Relaxed point defects in Rb3TaTe3Se (R3m)

Each is one defect in a periodic cell, named by the atoms that it adds and removes. Nearby atoms may have rearranged, and its site needn't be the most stable one. Unless it was free, the lattice is the bulk crystal's, which may come from another functional.

One Se vacancy (Rb18Se5Ta6Te18, charge +1, atomic moments summing to 0.7 μB), loosely relaxed in r2SCAN+rVV10:
47
Lattice="-12.403 0 0 -6.2015 10.7413 0 0 0 -14.5173" pbc="T T T"
Te -14.573 5.906 -13.211
Te -10.232 5.917 -13.225
Te -12.422 9.669 -13.207
Se -6.204 3.581 -12.472
Ta -12.402 7.161 -12.385
Rb -8.995 1.938 -12.107
Rb -3.39 1.972 -12.1
Rb -6.211 6.819 -12.107
Ta -18.596 10.733 -11.13
Te -12.395 2.569 -10.828
Te -16.368 9.438 -10.831
Te -8.433 9.46 -10.829
Se -12.391 7.152 -10.016
Rb -15.287 5.523 -9.674
Rb -9.524 5.48 -9.697
Rb -12.382 10.475 -9.675
Te -8.378 2.306 -8.343
Te -4.005 2.331 -8.344
Te -6.21 6.107 -8.34
Ta -6.198 3.58 -7.548
Rb -12.437 3.233 -7.258
Rb -8.983 9.107 -7.257
Rb -15.807 9.161 -7.261
Te -14.596 5.933 -5.983
Te -10.245 5.893 -5.996
Te -12.391 9.678 -5.984
Se -6.2 3.578 -5.192
Ta -12.406 7.166 -5.171
Rb -3.398 1.927 -4.76
Rb -9.037 1.981 -4.76
Rb -6.159 6.832 -4.758
Te -12.421 2.491 -3.562
Te -16.437 9.525 -3.564
Te -8.346 9.48 -3.562
Se -12.399 7.163 -2.806
Ta -0.001 0.002 -2.7
Rb -15.242 5.481 -2.414
Rb -9.526 5.531 -2.433
Rb -12.427 10.464 -2.421
Te -8.385 2.341 -1.122
Te -4.031 2.311 -1.116
Te -6.184 6.091 -1.121
Ta -6.201 3.58 -0.322
Se -6.199 10.738 -0.311
Rb -15.707 9.049 -0.058
Rb -9.12 9.092 -0.052
Rb -12.392 3.351 -0.041

One Te vacancy (Rb18Se6Ta6Te17, charge +2), relaxed in r2SCAN+rVV10:
47
Lattice="-12.403 0 0 -6.2015 10.7413 0 0 0 -14.5173" pbc="T T T"
Te -10.31 5.931 -13.098
Te -14.676 5.982 -13.128
Te -12.482 9.718 -13.125
Se -6.282 3.633 -12.537
Ta -12.487 7.208 -12.305
Rb -9.057 1.919 -12.245
Rb -6.14 6.893 -12.233
Rb -3.475 1.993 -12.147
Te -12.515 2.562 -10.797
Te -8.441 9.559 -10.792
Ta -0.122 0.091 -10.103
Se -12.497 7.211 -9.934
Rb -15.167 5.329 -9.612
Rb -9.585 5.554 -9.552
Rb -12.226 10.467 -9.61
Te -8.363 2.281 -8.516
Te -6.138 6.105 -8.505
Te -3.971 2.279 -8.386
Se -18.474 10.687 -7.807
Ta -6.177 3.565 -7.709
Rb -15.574 8.962 -7.365
Rb -12.316 3.281 -7.145
Rb -8.998 9.056 -7.144
Te -14.506 5.865 -5.957
Te -12.347 9.632 -5.968
Te -10.175 5.889 -5.846
Se -6.205 3.577 -5.361
Ta -12.372 7.147 -5.086
Rb -9.079 2.009 -4.891
Rb -6.319 6.851 -4.883
Rb -3.361 1.961 -4.833
Te -16.549 9.535 -3.825
Te -12.428 2.505 -3.503
Te -8.398 9.529 -3.5
Se -12.466 7.207 -2.717
Ta -6.198 10.737 -2.705
Rb -15.268 5.438 -2.47
Rb -12.271 10.518 -2.478
Rb -9.616 5.525 -2.285
Te -8.348 2.303 -1.228
Te -6.201 6.095 -1.217
Te -4.003 2.341 -1.126
Rb -15.472 8.981 -0.507
Ta -6.209 3.593 -0.387
Se -18.438 10.646 -0.32
Rb -12.517 3.322 -0.024
Rb -9.11 9.135 -0.022

One Rb vacancy (Rb17Se6Ta6Te18, charge -1), relaxed in r2SCAN+rVV10:
47
Lattice="-12.403 0 0 -6.2015 10.7413 0 0 0 -14.5173" pbc="T T T"
Te -10.346 6.006 -13.508
Te -14.622 5.91 -13.128
Te -12.465 9.709 -13.113
Se -6.445 3.734 -12.518
Rb -5.763 7.154 -12.484
Rb -9.057 1.431 -12.449
Ta -12.422 7.171 -12.411
Rb -3.447 2.005 -12.052
Te -12.27 2.415 -10.88
Te -8.231 9.425 -10.884
Te -16.311 9.413 -10.515
Rb -9.276 5.343 -10.157
Se -12.192 7.033 -10.05
Ta -18.527 10.695 -9.93
Rb -15.213 5.621 -9.568
Rb -12.447 10.356 -9.561
Te -8.344 2.311 -8.453
Te -6.194 6.063 -8.456
Te -3.99 2.307 -8.367
Se -0.068 0.036 -7.562
Ta -6.19 3.57 -7.607
Rb -9.123 9.077 -7.354
Rb -12.48 3.359 -7.349
Rb -15.788 9.158 -7.057
Te -10.311 5.931 -6.124
Te -14.639 5.922 -5.87
Te -12.412 9.721 -5.859
Se -6.228 3.595 -5.242
Ta -12.424 7.173 -5.158
Rb -9.073 1.885 -4.93
Rb -6.106 6.915 -4.945
Rb -3.366 1.894 -4.753
Te -12.368 2.439 -3.566
Te -8.281 9.442 -3.567
Te -16.339 9.445 -3.451
Se -12.346 7.125 -2.802
Ta -18.521 10.686 -2.68
Rb -9.519 5.546 -2.648
Rb -15.34 5.823 -2.217
Rb -12.802 10.362 -2.198
Te -8.499 2.465 -1.273
Te -6.336 6.11 -1.291
Te -4.161 2.357 -1.132
Ta -6.339 3.654 -0.373
Se -18.458 10.648 -0.321
Rb -12.478 3.273 -0.036
Rb -9.114 9.235 -0.036

One Ta vacancy (Rb18Se6Ta5Te18, charge -5), relaxed in r2SCAN+rVV10:
47
Lattice="-12.403 0 0 -6.2015 10.7413 0 0 0 -14.5173" pbc="T T T"
Rb -15.884 9.172 -14.352
Rb -12.422 3.153 -14.325
Rb -8.946 9.179 -14.332
Te -14.587 5.916 -13.651
Te -10.252 5.918 -13.659
Te -12.417 9.669 -13.655
Ta -12.417 7.166 -12.786
Se -6.19 3.575 -12.328
Rb -9.346 1.754 -11.876
Rb -3.039 1.754 -11.86
Rb -6.189 7.213 -11.888
Te -15.901 9.18 -10.754
Te -12.392 3.104 -10.727
Te -8.879 9.179 -10.739
Se -12.399 7.157 -10.459
Rb -15.225 5.525 -9.993
Rb -9.574 5.532 -9.998
Rb -12.397 10.423 -9.997
Te -8.338 2.341 -8.302
Te -4.042 2.334 -8.292
Te -6.192 6.053 -8.3
Ta -6.19 3.576 -7.434
Rb -12.412 3.069 -7.276
Rb -15.976 9.226 -7.312
Rb -8.861 9.247 -7.293
Te -14.582 5.925 -6.197
Te -10.24 5.933 -6.208
Te -12.423 9.681 -6.195
Se -12.405 0.009 -5.828
Ta -12.41 7.174 -5.377
Se -6.195 3.58 -5.043
Rb -9.175 1.852 -4.831
Rb -3.214 1.872 -4.821
Rb -6.207 7.027 -4.834
Te -12.393 2.773 -3.382
Te -16.215 9.362 -3.399
Te -8.598 9.364 -3.387
Ta -12.402 0.005 -3.265
Se -12.397 7.162 -3.021
Rb -15.28 5.498 -2.609
Rb -9.518 5.487 -2.613
Rb -12.392 10.491 -2.607
Te -6.196 6.062 -1.053
Te -8.348 2.325 -1.046
Te -4.028 2.328 -1.041
Se -0.006 0 -0.82
Ta -6.189 3.571 -0.185

One Ta vacancy (Rb18Se6Ta5Te18, charge -4, atomic moments summing to 0.5 μB), relaxed in r2SCAN+rVV10:
47
Lattice="-12.403 0 0 -6.2015 10.7413 0 0 0 -14.5173" pbc="T T T"
Rb -12.436 3.174 -14.385
Rb -15.896 9.188 -14.446
Rb -8.958 9.182 -14.396
Te -10.305 5.955 -13.578
Te -14.626 5.942 -13.545
Te -12.45 9.704 -13.547
Ta -12.462 7.201 -12.71
Se -6.156 3.548 -12.329
Rb -6.184 7.09 -11.956
Rb -9.252 1.808 -11.946
Rb -3.048 1.763 -11.911
Te -12.35 3.076 -10.762
Te -15.909 9.178 -10.788
Te -8.827 9.153 -10.772
Se -12.518 7.246 -10.361
Rb -15.227 5.435 -9.918
Rb -9.628 5.556 -9.917
Rb -12.329 10.492 -9.926
Te -8.336 2.342 -8.34
Te -4.029 2.325 -8.305
Te -6.19 6.049 -8.342
Ta -6.186 3.573 -7.466
Rb -12.41 3.07 -7.265
Rb -15.945 9.203 -7.269
Rb -8.872 9.24 -7.272
Te -14.577 5.916 -6.185
Te -10.238 5.926 -6.185
Te -12.42 9.675 -6.184
Se -18.6 10.739 -5.865
Ta -12.408 7.169 -5.36
Se -6.197 3.584 -5.082
Rb -9.163 1.861 -4.839
Rb -3.225 1.88 -4.818
Rb -6.213 7.014 -4.843
Te -12.387 2.769 -3.418
Te -16.215 9.359 -3.434
Te -8.598 9.361 -3.422
Ta -12.403 0.003 -3.305
Se -12.395 7.157 -3.002
Rb -15.271 5.497 -2.592
Rb -9.522 5.49 -2.586
Rb -12.381 10.477 -2.593
Te -6.195 6.051 -1.051
Te -8.34 2.325 -1.044
Te -4.012 2.322 -1.045
Se -0.013 0.009 -0.853
Ta -6.174 3.56 -0.187

One interstitial Se atom (Rb18Se7Ta6Te18, charge -2), loosely relaxed in r2SCAN+rVV10:
49
Lattice="-12.403 0 0 -6.2015 10.7413 0 0 0 -14.5173" pbc="T T T"
Rb -12.366 3.312 -14.389
Te -12.431 9.692 -13.619
Te -14.638 5.859 -13.13
Te -10.153 5.9 -13.138
Ta -12.406 7.237 -12.655
Se -6.196 3.439 -12.452
Rb -9.173 1.991 -12.155
Rb -3.194 2.047 -12.163
Rb -6.223 6.791 -12.046
Te -16.44 9.502 -10.877
Te -8.381 9.538 -10.884
Te -12.381 2.519 -10.648
Se -12.401 7.654 -10.382
Rb -6.181 0.071 -10.049
Ta -6.201 10.711 -9.975
Rb -15.135 5.632 -9.527
Rb -9.72 5.565 -9.545
Te -8.385 2.36 -8.466
Te -4.027 2.4 -8.488
Te -6.238 6.139 -8.435
Se -12.416 6.214 -7.831
Ta -6.211 3.617 -7.651
Se -6.204 10.563 -7.615
Rb -9.117 8.809 -7.327
Rb -15.652 8.88 -7.31
Rb -12.407 3.131 -6.984
Te -12.368 9.627 -6.118
Te -9.868 5.74 -5.57
Te -14.948 5.766 -5.564
Ta -12.396 6.982 -5.487
Se -6.194 3.542 -5.297
Rb -9.13 2.107 -4.897
Rb -3.28 2.052 -4.934
Rb -6.178 6.857 -4.788
Te -16.45 9.63 -3.609
Te -8.344 9.602 -3.602
Te -12.423 2.615 -3.374
Se -12.405 7.1 -3.023
Ta -12.403 0.078 -2.686
Rb -12.44 10.395 -2.697
Rb -15.099 5.436 -2.172
Rb -9.658 5.529 -2.178
Te -4.066 2.225 -1.167
Te -8.37 2.273 -1.156
Te -6.174 6.016 -1.092
Se -12.399 0 -0.303
Ta -6.201 3.495 -0.308
Rb -15.795 8.973 -0.105
Rb -9.051 9.049 -0.09

One interstitial Te atom (Rb18Se6Ta6Te19, charge -2), relaxed in r2SCAN+rVV10:
49
Lattice="-12.403 0 0 -6.2015 10.7413 0 0 0 -14.5173" pbc="T T T"
Rb -12.345 3.296 -14.316
Te -12.469 9.742 -13.622
Te -14.643 5.864 -13.155
Te -10.155 5.944 -13.191
Ta -12.417 7.268 -12.697
Se -6.199 3.44 -12.428
Rb -9.152 1.908 -12.148
Rb -3.183 2.041 -12.137
Rb -6.23 6.792 -12.103
Te -16.433 9.433 -10.926
Te -8.387 9.496 -10.946
Te -12.356 2.447 -10.628
Se -12.401 7.696 -10.424
Rb -6.156 0.119 -10.106
Ta -6.196 10.628 -10.01
Rb -9.593 5.506 -9.729
Rb -15.26 5.641 -9.66
Te -8.383 2.33 -8.422
Te -4.009 2.403 -8.441
Te -6.252 6.115 -8.446
Te -12.388 6.106 -7.888
Se -6.205 10.409 -7.655
Ta -6.212 3.61 -7.628
Rb -9.189 8.774 -7.408
Rb -15.562 8.903 -7.369
Rb -12.445 2.916 -6.94
Te -12.348 9.621 -6.015
Te -9.862 5.835 -5.471
Te -14.943 5.88 -5.479
Se -6.2 3.599 -5.272
Ta -12.387 7.018 -5.298
Rb -3.303 2.115 -4.877
Rb -9.142 2.205 -4.849
Rb -6.168 6.933 -4.818
Te -16.453 9.725 -3.664
Te -8.334 9.667 -3.656
Te -12.438 2.687 -3.323
Se -12.4 7.123 -2.857
Ta -12.408 0.13 -2.699
Rb -12.474 10.438 -2.652
Rb -15.08 5.358 -2.134
Rb -9.651 5.478 -2.131
Te -4.072 2.186 -1.128
Te -8.38 2.271 -1.126
Te -6.156 5.979 -1.125
Ta -6.201 3.479 -0.287
Se -6.2 10.725 -0.319
Rb -15.795 8.949 -0.186
Rb -9.102 9.092 -0.16

Se in place of one Ta atom (Rb18Se7Ta5Te18, charge -3), relaxed in r2SCAN+rVV10:
48
Lattice="-12.403 0 0 -6.2015 10.7413 0 0 0 -14.5173" pbc="T T T"
Rb -15.879 9.173 -14.455
Rb -12.424 3.151 -14.445
Rb -8.934 9.167 -14.445
Te -14.59 5.918 -13.452
Te -10.259 5.913 -13.461
Te -12.415 9.678 -13.452
Ta -12.421 7.172 -12.636
Se -6.204 3.589 -12.408
Rb -9.166 1.834 -12.071
Rb -3.242 1.853 -12.062
Rb -6.172 7.04 -12.07
Te -12.402 2.799 -10.79
Te -16.089 9.299 -10.793
Te -8.649 9.324 -10.787
Se -18.578 10.72 -10.572
Se -12.425 7.176 -10.277
Rb -9.545 5.522 -9.868
Rb -15.25 5.503 -9.848
Rb -12.396 10.452 -9.841
Te -8.356 2.341 -8.396
Te -4.039 2.331 -8.385
Te -6.197 6.069 -8.396
Ta -6.198 3.58 -7.539
Rb -15.982 9.221 -7.261
Rb -12.416 3.04 -7.241
Rb -8.848 9.241 -7.24
Te -14.584 5.913 -6.185
Te -10.239 5.915 -6.208
Te -12.42 9.672 -6.187
Se -6.201 10.738 -5.862
Ta -12.407 7.162 -5.379
Se -6.201 3.582 -5.164
Rb -9.163 1.857 -4.874
Rb -3.234 1.873 -4.859
Rb -6.202 7.01 -4.872
Te -12.392 2.766 -3.432
Te -16.209 9.356 -3.436
Te -8.597 9.356 -3.431
Ta -18.601 10.739 -3.309
Se -12.391 7.149 -3.02
Rb -15.258 5.514 -2.583
Rb -9.535 5.501 -2.594
Rb -12.393 10.452 -2.579
Te -8.353 2.332 -1.123
Te -4.036 2.335 -1.113
Te -6.201 6.071 -1.127
Se -6.203 10.74 -0.854
Ta -6.197 3.581 -0.269

Se in place of one Ta atom (Rb18Se7Ta5Te18, charge -2, atomic moments summing to 0.6 μB), relaxed in r2SCAN+rVV10:
48
Lattice="-12.403 0 0 -6.2015 10.7413 0 0 0 -14.5173" pbc="T T T"
Te -14.582 5.915 -13.363
Te -10.252 5.908 -13.375
Te -12.404 9.667 -13.364
Ta -12.411 7.163 -12.543
Se -6.204 3.586 -12.444
Rb -9.106 1.887 -12.125
Rb -3.303 1.888 -12.113
Rb -6.167 6.951 -12.128
Te -12.401 2.624 -10.838
Te -16.259 9.396 -10.848
Te -8.486 9.41 -10.836
Se -12.404 7.161 -10.178
Se -18.577 10.717 -10.206
Rb -15.264 5.501 -9.782
Rb -9.525 5.515 -9.808
Rb -12.409 10.468 -9.78
Te -8.368 2.338 -8.414
Te -4.037 2.326 -8.405
Te -6.196 6.082 -8.413
Ta -6.202 3.583 -7.572
Rb -12.417 3.061 -7.226
Rb -15.956 9.204 -7.241
Rb -8.873 9.238 -7.226
Te -14.586 5.909 -6.172
Te -10.24 5.917 -6.198
Te -12.42 9.671 -6.174
Se -18.597 10.736 -5.908
Ta -12.408 7.16 -5.366
Se -6.208 3.588 -5.205
Rb -9.157 1.864 -4.89
Rb -3.25 1.891 -4.871
Rb -6.207 7.005 -4.891
Te -12.397 2.765 -3.471
Te -16.213 9.358 -3.477
Te -8.603 9.371 -3.477
Ta -0.002 0.002 -3.345
Se -12.389 7.148 -3.007
Rb -15.261 5.527 -2.569
Rb -9.536 5.496 -2.594
Rb -12.396 10.449 -2.569
Te -8.357 2.329 -1.151
Te -6.207 6.074 -1.156
Te -4.037 2.339 -1.148
Se -6.198 10.735 -0.882
Ta -6.201 3.582 -0.307
Rb -12.423 3.167 -0.007
Rb -8.947 9.147 -0.013
Rb -15.85 9.164 -0.022

Te in place of one Rb atom (Rb17Se6Ta6Te19, charge -3), relaxed in r2SCAN+rVV10:
48
Lattice="-12.403 0 0 -6.2015 10.7413 0 0 0 -14.5173" pbc="T T T"
Te -10.349 6.007 -13.471
Te -14.65 5.963 -13.055
Te -12.56 9.68 -13.056
Rb -5.864 7.439 -12.708
Rb -9.319 1.362 -12.646
Se -6.457 3.736 -12.485
Ta -12.424 7.161 -12.344
Rb -3.292 1.931 -12.198
Te -12.288 2.456 -10.702
Te -8.288 9.429 -10.71
Te -16.368 9.429 -10.543
Rb -9.163 5.303 -10.166
Se -12.152 7.013 -9.984
Ta -18.541 10.698 -9.824
Rb -15.113 5.455 -9.568
Rb -12.274 10.363 -9.58
Te -8.214 2.266 -8.447
Te -6.069 5.98 -8.439
Te -3.855 2.233 -8.285
Ta -6.065 3.5 -7.562
Se -18.55 10.706 -7.452
Rb -15.624 9.007 -7.254
Rb -12.39 3.244 -7.135
Rb -9.013 9.116 -7.141
Te -10.23 5.911 -6.177
Te -12.347 9.665 -5.871
Te -14.534 5.852 -5.843
Se -6.108 3.524 -5.2
Ta -12.337 7.13 -5.16
Rb -9.001 1.86 -4.953
Rb -6.105 6.862 -4.957
Rb -3.189 1.84 -4.588
Te -16.481 9.514 -4.021
Te -12.168 2.323 -3.482
Te -8.092 9.363 -3.49
Se -12.228 7.095 -2.798
Rb -9.448 5.491 -2.733
Ta -18.374 10.606 -2.311
Rb -15.425 6.411 -2.151
Rb -13.24 10.227 -2.181
Te -8.499 2.524 -1.306
Te -6.377 6.064 -1.339
Te -4.22 2.344 -1.181
Te -16.405 9.502 -0.528
Ta -6.348 3.649 -0.351
Rb -12.607 3.594 -0.267
Rb -9.51 9.194 -0.313
Se -0.757 0.415 -0.16

Te in place of one Rb atom (Rb17Se6Ta6Te19, charge -2, atomic moments summing to 0.6 μB), relaxed in r2SCAN+rVV10:
48
Lattice="-12.403 0 0 -6.2015 10.7413 0 0 0 -14.5173" pbc="T T T"
Te -10.352 6.018 -13.452
Te -14.662 5.956 -13.061
Te -12.572 9.696 -13.063
Rb -9.212 1.426 -12.571
Rb -5.874 7.309 -12.642
Se -6.444 3.734 -12.508
Ta -12.441 7.172 -12.351
Rb -3.32 1.952 -12.181
Te -12.28 2.448 -10.745
Te -8.278 9.433 -10.746
Te -16.364 9.422 -10.589
Rb -9.204 5.323 -10.128
Se -12.179 7.029 -9.993
Ta -18.534 10.697 -9.861
Rb -15.114 5.451 -9.562
Rb -12.25 10.366 -9.575
Te -8.217 2.258 -8.461
Te -6.071 5.986 -8.454
Te -3.861 2.238 -8.296
Ta -6.073 3.504 -7.576
Se -18.536 10.704 -7.483
Rb -12.404 3.263 -7.186
Rb -15.63 9.024 -7.238
Rb -9.021 9.112 -7.186
Te -10.244 5.917 -6.153
Te -12.353 9.677 -5.851
Te -14.548 5.87 -5.824
Se -6.13 3.534 -5.212
Ta -12.346 7.142 -5.135
Rb -9.009 1.867 -4.962
Rb -6.086 6.864 -4.966
Rb -3.231 1.857 -4.633
Te -16.397 9.475 -3.844
Te -12.208 2.323 -3.486
Te -8.104 9.384 -3.501
Se -12.244 7.113 -2.769
Rb -9.46 5.504 -2.712
Ta -18.471 10.657 -2.305
Rb -15.388 6.183 -2.157
Rb -13.076 10.299 -2.179
Te -8.515 2.518 -1.303
Te -6.366 6.067 -1.347
Te -4.215 2.341 -1.188
Te -16.474 9.523 -0.716
Ta -6.349 3.645 -0.371
Rb -9.507 9.179 -0.285
Rb -12.564 3.583 -0.219
Se -0.732 0.394 -0.094

Te in place of one Ta atom (Rb18Se6Ta5Te19, charge -3), relaxed in r2SCAN+rVV10:
48
Lattice="-12.403 0 0 -6.2015 10.7413 0 0 0 -14.5173" pbc="T T T"
Rb -12.411 3.157 -14.462
Rb -15.883 9.169 -14.457
Rb -8.935 9.164 -14.45
Te -14.587 5.912 -13.475
Te -10.253 5.917 -13.483
Te -12.409 9.683 -13.472
Ta -12.42 7.174 -12.662
Se -6.197 3.588 -12.409
Rb -9.154 1.829 -12.075
Rb -3.236 1.851 -12.071
Rb -6.175 7.031 -12.072
Te -12.397 2.966 -10.797
Te -15.959 9.217 -10.781
Te -8.801 9.238 -10.782
Te -18.586 10.719 -10.531
Se -12.434 7.182 -10.306
Rb -15.243 5.501 -9.857
Rb -9.563 5.523 -9.87
Rb -12.389 10.446 -9.843
Te -8.356 2.338 -8.403
Te -4.039 2.335 -8.392
Te -6.199 6.07 -8.403
Ta -6.199 3.582 -7.547
Rb -12.416 3.037 -7.242
Rb -15.973 9.219 -7.247
Rb -8.847 9.234 -7.235
Te -14.582 5.908 -6.186
Te -10.241 5.909 -6.21
Te -12.413 9.67 -6.185
Se -6.198 10.735 -5.863
Ta -12.406 7.159 -5.378
Se -6.201 3.584 -5.172
Rb -9.165 1.864 -4.876
Rb -3.237 1.872 -4.862
Rb -6.2 7.012 -4.873
Te -12.402 2.763 -3.444
Te -16.209 9.357 -3.439
Te -8.598 9.361 -3.436
Ta -6.199 10.739 -3.311
Se -12.392 7.148 -3.019
Rb -15.261 5.516 -2.591
Rb -9.531 5.508 -2.595
Rb -12.398 10.454 -2.586
Te -8.354 2.341 -1.128
Te -4.039 2.34 -1.125
Te -6.2 6.075 -1.128
Se -0.004 0.001 -0.851
Ta -6.196 3.585 -0.272

Rb in place of one Se atom (Rb19Se5Ta6Te18, charge +1), relaxed in r2SCAN+rVV10:
48
Lattice="-12.403 0 0 -6.2015 10.7413 0 0 0 -14.5173" pbc="T T T"
Te -10.248 5.905 -13.256
Te -14.548 5.915 -13.226
Te -12.393 9.635 -13.221
Se -6.193 3.571 -12.436
Ta -12.388 7.147 -12.365
Rb -9.028 1.877 -12.122
Rb -3.32 1.916 -12.082
Rb -6.172 6.872 -12.126
Te -16.288 9.381 -10.874
Te -12.367 2.559 -10.849
Te -8.422 9.421 -10.845
Ta -18.545 10.691 -10.742
Se -12.361 7.124 -9.969
Rb -9.435 5.434 -9.82
Rb -15.338 5.508 -9.762
Rb -12.401 10.512 -9.754
Te -8.386 2.307 -8.348
Te -3.986 2.319 -8.334
Te -6.205 6.105 -8.347
Ta -6.195 3.575 -7.568
Rb -12.408 3.805 -7.558
Rb -15.458 8.936 -7.475
Rb -9.462 8.851 -7.534
Rb -0.132 0.108 -6.905
Te -14.591 5.934 -5.818
Te -10.242 5.914 -5.8
Te -12.422 9.676 -5.818
Se -6.219 3.595 -5.217
Ta -12.415 7.173 -4.972
Rb -8.989 1.989 -4.763
Rb -6.244 6.8 -4.764
Rb -3.448 2.021 -4.743
Te -16.488 9.515 -3.877
Te -8.396 9.531 -3.856
Te -12.421 2.524 -3.848
Ta -0.026 0.024 -2.985
Se -12.413 7.17 -2.606
Rb -15.268 5.485 -2.329
Rb -9.547 5.475 -2.329
Rb -12.353 10.481 -2.326
Te -8.359 2.306 -1.116
Te -4.009 2.324 -1.082
Te -6.203 6.078 -1.118
Se -6.203 10.74 -0.634
Ta -6.194 3.571 -0.287
Rb -15.733 9.085 -0.161
Rb -12.406 3.29 -0.1
Rb -9.05 9.08 -0.109

Rb in place of one Se atom (Rb19Se5Ta6Te18, charge +3), loosely relaxed in r2SCAN+rVV10:
48
Lattice="-12.403 0 0 -6.2015 10.7413 0 0 0 -14.5173" pbc="T T T"
Te -12.393 9.603 -13.161
Te -14.566 5.925 -13.103
Te -10.265 5.885 -13.104
Se -6.205 3.56 -12.454
Ta -12.405 7.146 -12.243
Rb -8.984 1.998 -12.12
Rb -3.413 2.019 -12.103
Rb -6.209 6.752 -12.089
Ta -18.6 10.736 -12.063
Te -12.398 2.393 -11.091
Te -16.524 9.525 -11.109
Te -8.285 9.541 -11.113
Se -12.399 7.191 -9.828
Rb -12.381 10.672 -9.824
Rb -9.422 5.408 -9.725
Rb -15.408 5.472 -9.708
Te -8.408 2.275 -8.303
Te -3.974 2.312 -8.307
Te -6.222 6.126 -8.305
Rb -12.415 3.959 -7.76
Rb -15.141 8.842 -7.769
Rb -9.657 8.776 -7.802
Ta -6.2 3.57 -7.55
Rb -6.216 10.725 -6.877
Te -10.231 5.923 -5.768
Te -14.568 5.951 -5.776
Te -12.375 9.688 -5.737
Se -6.202 3.574 -5.211
Ta -12.393 7.177 -4.9
Rb -8.973 1.965 -4.711
Rb -3.43 1.977 -4.716
Rb -6.232 6.777 -4.715
Te -16.537 9.549 -3.655
Te -12.386 2.392 -3.641
Te -8.287 9.553 -3.629
Ta -6.203 10.739 -2.615
Se -12.401 7.154 -2.529
Rb -15.299 5.512 -2.293
Rb -9.54 5.458 -2.28
Rb -12.358 10.483 -2.262
Te -8.366 2.294 -1.1
Te -4.003 2.336 -1.085
Te -6.216 6.096 -1.086
Ta -6.199 3.573 -0.305
Rb -12.454 3.502 -0.178
Rb -9.212 8.944 -0.183
Rb -15.576 8.978 -0.199
Se -18.595 10.733 -0.085

Rb in place of one Se atom (Rb19Se5Ta6Te18, charge +2, atomic moments summing to 0.6 μB), loosely relaxed in r2SCAN+rVV10:
48
Lattice="-12.403 0 0 -6.2015 10.7413 0 0 0 -14.5173" pbc="T T T"
Te -14.554 5.923 -13.166
Te -12.374 9.606 -13.216
Te -10.254 5.884 -13.148
Se -6.2 3.565 -12.446
Ta -12.398 7.147 -12.299
Rb -9.014 2.013 -12.132
Rb -3.387 2.013 -12.115
Rb -6.247 6.784 -12.096
Ta -18.584 10.739 -12.021
Te -16.482 9.512 -11.117
Te -8.311 9.557 -11.062
Te -12.4 2.424 -11.031
Se -12.397 7.192 -9.888
Rb -12.338 10.648 -9.858
Rb -15.379 5.466 -9.756
Rb -9.458 5.39 -9.744
Te -8.384 2.262 -8.316
Te -3.964 2.315 -8.305
Te -6.216 6.108 -8.321
Rb -9.559 8.799 -7.78
Rb -15.222 8.899 -7.774
Rb -12.427 3.823 -7.689
Ta -6.191 3.563 -7.548
Rb -6.268 10.736 -6.569
Te -14.581 5.963 -5.861
Te -10.234 5.912 -5.832
Te -12.374 9.692 -5.825
Se -6.206 3.577 -5.205
Ta -12.4 7.182 -4.991
Rb -8.994 1.953 -4.705
Rb -3.419 1.98 -4.705
Rb -6.284 6.8 -4.708
Te -12.424 2.437 -3.584
Te -16.532 9.512 -3.585
Te -8.35 9.555 -3.562
Se -12.417 7.164 -2.626
Ta -6.211 10.737 -2.535
Rb -15.291 5.512 -2.356
Rb -9.569 5.462 -2.314
Rb -12.311 10.479 -2.324
Te -8.35 2.29 -1.111
Te -4.002 2.352 -1.087
Te -6.22 6.092 -1.092
Ta -6.197 3.576 -0.3
Rb -15.586 9.01 -0.184
Rb -12.436 3.421 -0.14
Rb -9.129 8.965 -0.125
Se -12.402 0.003 -0.019

Rb in place of one Te atom (Rb19Se6Ta6Te17, charge +1), relaxed in r2SCAN+rVV10:
48
Lattice="-12.403 0 0 -6.2015 10.7413 0 0 0 -14.5173" pbc="T T T"
Rb -12.674 3.344 -14.458
Rb -9.263 9.366 -14.458
Te -10.472 6.073 -13.212
Te -14.855 6.076 -13.1
Te -12.757 9.812 -13.11
Se -6.339 3.652 -12.544
Rb -9.215 2.037 -12.299
Rb -6.48 6.942 -12.313
Ta -12.629 7.286 -12.34
Rb -3.5 2.082 -11.939
Te -12.429 2.769 -10.857
Te -8.594 9.453 -10.883
Rb -15.808 9.036 -10.749
Ta -0.423 0.275 -10.109
Se -12.64 7.307 -9.964
Rb -15.048 5.125 -9.583
Rb -9.669 5.519 -9.613
Rb -11.943 10.477 -9.61
Te -6.06 6.022 -8.587
Te -8.247 2.182 -8.549
Te -3.906 2.26 -8.175
Se -18.108 10.449 -8.024
Ta -6.148 3.539 -7.651
Rb -12.304 3.001 -7.157
Rb -8.728 9.091 -7.199
Rb -15.382 8.983 -7.071
Te -14.354 5.795 -6.002
Te -12.116 9.554 -5.973
Te -10.049 5.793 -5.871
Se -6.262 3.624 -5.294
Ta -12.228 7.068 -5.109
Rb -6.336 6.908 -4.95
Rb -9.165 2.09 -4.923
Rb -3.457 1.942 -4.693
Te -16.601 9.609 -3.835
Te -12.503 2.563 -3.458
Te -8.455 9.509 -3.466
Ta -0.068 0.035 -2.716
Se -12.399 7.142 -2.741
Rb -15.185 5.322 -2.533
Rb -12.267 10.468 -2.494
Rb -9.518 5.542 -2.264
Te -8.293 2.284 -1.283
Te -6.084 6.037 -1.288
Te -3.955 2.264 -0.988
Rb -15.606 8.938 -0.596
Ta -6.174 3.563 -0.383
Se -18.491 10.675 -0.35
